Relaxed surfaces of Ni4SnGe (Pmn21)

Miller indices refer to the conventional cell with roughly a = 3.9 Å, b = 5.3 Å, c = 7.4 Å. A slab's termination, or an adsorbate's site, needn't be the most stable one. Unless it was free, the lattice is the bulk crystal's, which may come from another functional.

A (010) slab (8 Ge, 32 Ni and 8 Sn atoms), relaxed in r2SCAN with the first 20 atoms held:
48
Lattice="7.408 0 0 0 7.7747 0 0 0 24.8149" pbc="T T F"
Ge 0.887 0 10.546
Ge 0.887 3.887 10.546
Ni 3.315 0 10.653
Ni 3.315 3.887 10.653
Ni 7.019 1.944 11.132
Ni 7.019 5.831 11.132
Ge 4.591 1.944 11.239
Ge 4.591 5.831 11.239
Ni 2.111 1.944 11.885
Ni 2.111 5.831 11.885
Ni 5.399 0 12.407
Ni 5.399 3.887 12.407
Ni 0.58 0 12.831
Ni 0.58 3.887 12.831
Sn 3.012 0 13.345
Sn 3.012 3.887 13.345
Sn 6.716 1.944 13.707
Sn 6.716 5.831 13.707
Ni 4.284 1.944 14.222
Ni 4.284 5.831 14.222
Ni 5.255 0 7.643
Sn 2.807 0 7.855
Sn 6.523 2.107 7.932
Sn 6.523 5.667 7.932
Sn 3.195 3.887 7.987
Ni 0.375 0 8.316
Ni 0.701 3.887 8.277
Ni 4.238 1.851 8.982
Ni 4.238 5.924 8.982
Ni 1.77 1.929 9.417
Ni 1.77 5.845 9.417
Ni 5.846 3.887 9.871
Ni 5.838 0 9.97
Ni 1.688 1.869 14.527
Ni 1.688 5.906 14.527
Ni 5.738 3.887 14.981
Ni 5.821 0 15.281
Ni 3.429 0 15.853
Ni 3.397 3.887 15.863
Ge 1.012 0 16.247
Ni 7.12 1.973 16.231
Ni 7.12 5.802 16.231
Ge 4.696 1.931 16.598
Ge 4.696 5.843 16.598
Ni 2.294 1.954 16.827
Ge 0.956 3.887 16.781
Ni 2.294 5.821 16.827
Ni 5.876 3.887 17.269

A (010) slab (4 Ge, 16 Ni and 4 Sn atoms), relaxed in r2SCAN with the first 10 atoms held:
24
Lattice="3.8874 0 0 0 7.408 0 0 0 24.2928" pbc="T T F"
Ni 0 0.58 10.071
Sn 0 3.012 10.586
Sn 1.944 6.716 10.948
Ni 1.944 4.284 11.462
Ni 1.944 1.695 11.885
Ni 0 5.815 12.407
Ge 0 0.887 13.054
Ni 0 3.315 13.161
Ni 1.944 7.019 13.639
Ge 1.944 4.591 13.747
Ni 0 6.085 7.463
Ge 0 1.043 7.759
Ge 1.944 4.778 7.952
Ni 0 3.451 8.066
Ni 1.944 7.157 8.475
Ni 1.944 2.155 9
Ni 0 5.391 9.746
Ni 1.944 2.145 14.294
Ni 0 5.444 14.869
Ni 0 0.588 15.34
Ni 1.944 4.109 15.981
Sn 1.944 6.532 16.37
Ni 1.944 1.526 16.596
Sn 0 2.937 16.794

A (120) slab (10 Ge, 40 Ni and 10 Sn atoms), relaxed in r2SCAN:
60
Lattice="7.408 0 0 0 9.3911 0 0 0 23.7923" pbc="T T F"
Sn 0.757 0.034 6.934
Ge 2.781 4.757 7.29
Ni 1.986 2.471 7.42
Sn 4.452 1.826 7.465
Ni 0.407 4.637 7.476
Ni 1.522 6.964 7.468
Ni 3.182 9.056 7.495
Ge 6.478 6.611 7.6
Ni 6.899 2.018 7.87
Ni 5.256 4.269 7.909
Ni 4.086 6.653 7.9
Ni 5.735 8.883 7.891
Ni 1.57 0.854 9.402
Ni 0.341 7.933 9.427
Ge 2.756 7.952 9.413
Ni 3.277 2.959 9.517
Sn 0.767 3.351 9.538
Ni 1.989 5.669 9.516
Ni 6.788 5.5 9.644
Ge 6.543 0.582 9.837
Ni 4.114 0.491 9.866
Ni 5.281 7.582 9.933
Ni 5.737 2.857 10.112
Sn 4.371 5.151 10.125
Ge 2.824 1.749 11.471
Ni 1.974 8.85 11.503
Ni 0.412 1.737 11.616
Sn 0.635 6.489 11.585
Ni 6.774 8.657 11.732
Ni 1.594 4.052 11.803
Ni 5.298 1.303 11.99
Ni 3.07 6.089 12.06
Ni 4.116 3.618 12.176
Sn 4.339 8.257 12.207
Ge 6.528 3.606 12.321
Ni 5.679 5.896 12.289
Sn 0.667 0.204 13.668
Ni 2.033 2.498 13.68
Ni 0.41 4.864 13.926
Ni 1.577 7.164 13.859
Ge 2.839 4.773 13.956
Ni 3.084 9.246 14.148
Sn 4.471 2.004 14.254
Ni 6.981 2.396 14.275
Ni 5.693 9.077 14.276
Ni 5.274 4.501 14.391
Ni 4.045 6.813 14.365
Ge 6.46 6.794 14.379
Ni 1.552 1.086 15.883
Ni 3.195 3.337 15.922
Ni 2.031 5.863 15.901
Ni 0.382 8.093 15.892
Ge 2.774 8.135 16.192
Ni 4.111 0.718 16.316
Sn 0.748 3.529 16.327
Ni 6.886 5.69 16.298
Ni 5.226 7.782 16.325
Ni 5.69 2.884 16.372
Ge 6.485 0.598 16.502
Sn 4.461 5.321 16.858

A (011) slab (6 Ge, 24 Ni and 6 Sn atoms), relaxed in r2SCAN with the first 12 atoms held:
36
Lattice="3.8874 0 0 0 9.0898 0 0 0 26.357" pbc="T T F"
Ge 0 0.59 11.433
Ni 1.944 2.363 11.815
Ni 0 7.283 12.343
Sn 0 3.944 12.483
Ni 1.944 5.488 12.46
Ni 1.944 8.979 12.65
Ni 0 1.663 13.473
Ge 1.944 7.062 14.144
Ni 1.944 3.623 14.305
Ni 0 5.683 14.406
Ni 0 8.398 14.628
Sn 1.944 1.135 14.924
Sn 0 0.984 7.667
Ge 0 6.563 7.701
Ni 1.944 8.165 7.918
Ni 1.944 2.45 8.163
Ni 0 4.123 8.236
Ni 1.944 5.716 8.532
Ni 0 8.246 9.459
Ge 1.944 3.884 9.92
Ni 1.944 0.704 9.956
Ni 0 2.447 10.015
Ni 0 5.435 10.387
Sn 1.944 7.198 10.616
Ge 0 3.697 15.768
Ni 1.944 5.406 16.066
Ni 0 1.348 16.538
Sn 0 7.143 16.847
Ni 1.944 2.975 16.986
Ni 1.944 8.813 16.988
Ni 0 4.809 17.78
Ni 1.944 6.6 18.335
Ni 0 9.03 18.582
Ni 0 2.523 18.677
Ge 1.944 1.203 18.827
Sn 1.944 4.258 19.354

A (103) slab (10 Ge, 40 Ni and 10 Sn atoms), relaxed in r2SCAN with the first 12 atoms held:
60
Lattice="5.2674 0 0 0 13.816 0 0 0 22.9775" pbc="T T F"
Ge 4.921 0.215 11.309
Ni 0.239 2.54 11.344
Ni 4.275 4.826 11.318
Ge 0.346 7.123 11.309
Ni 5.028 9.448 11.344
Ni 0.993 11.734 11.318
Ni 1.938 0.38 11.568
Sn 2.815 2.703 11.599
Ni 3.329 7.288 11.568
Sn 2.453 9.611 11.599
Ni 1.515 5.049 11.669
Ni 3.753 11.957 11.669
Sn 2.342 2.326 7.069
Sn 2.925 9.234 7.069
Ge 4.899 6.64 7.168
Ge 0.368 13.548 7.168
Ni 4.906 2.009 7.352
Ni 0.969 4.491 7.377
Ni 1.998 6.839 7.375
Ni 0.362 8.917 7.352
Ni 4.299 11.399 7.377
Ni 3.269 13.747 7.375
Ni 3.651 4.623 7.558
Ni 1.616 11.531 7.558
Ni 1.019 1.177 9.244
Ge 4.931 3.466 9.217
Ni 4.248 8.085 9.244
Ge 0.336 10.374 9.217
Ni 2.019 3.537 9.406
Ni 0.277 5.815 9.351
Ni 3.248 10.445 9.406
Ni 4.991 12.723 9.351
Sn 2.824 5.941 9.519
Sn 2.444 12.849 9.519
Ni 3.694 1.384 9.57
Ni 1.573 8.292 9.57
Ni 4.315 1.565 13.394
Ge 0.299 3.847 13.404
Ni 4.999 6.194 13.374
Ni 0.953 8.473 13.394
Ge 4.969 10.755 13.404
Ni 0.268 13.102 13.374
Ni 3.215 3.92 13.732
Sn 2.445 6.341 13.669
Ni 2.053 10.828 13.732
Sn 2.822 13.249 13.669
Ni 1.557 1.824 13.84
Ni 3.71 8.732 13.84
Ni 0.95 5.203 15.361
Ni 4.317 12.111 15.361
Ge 0.268 0.552 15.524
Ni 4.942 2.936 15.468
Ge 4.999 7.46 15.524
Ni 0.326 9.844 15.468
Ni 3.217 0.894 15.63
Ni 3.788 5.437 15.61
Ni 2.05 7.802 15.63
Ni 1.48 12.345 15.61
Sn 2.364 3.228 16.128
Sn 2.903 10.136 16.128
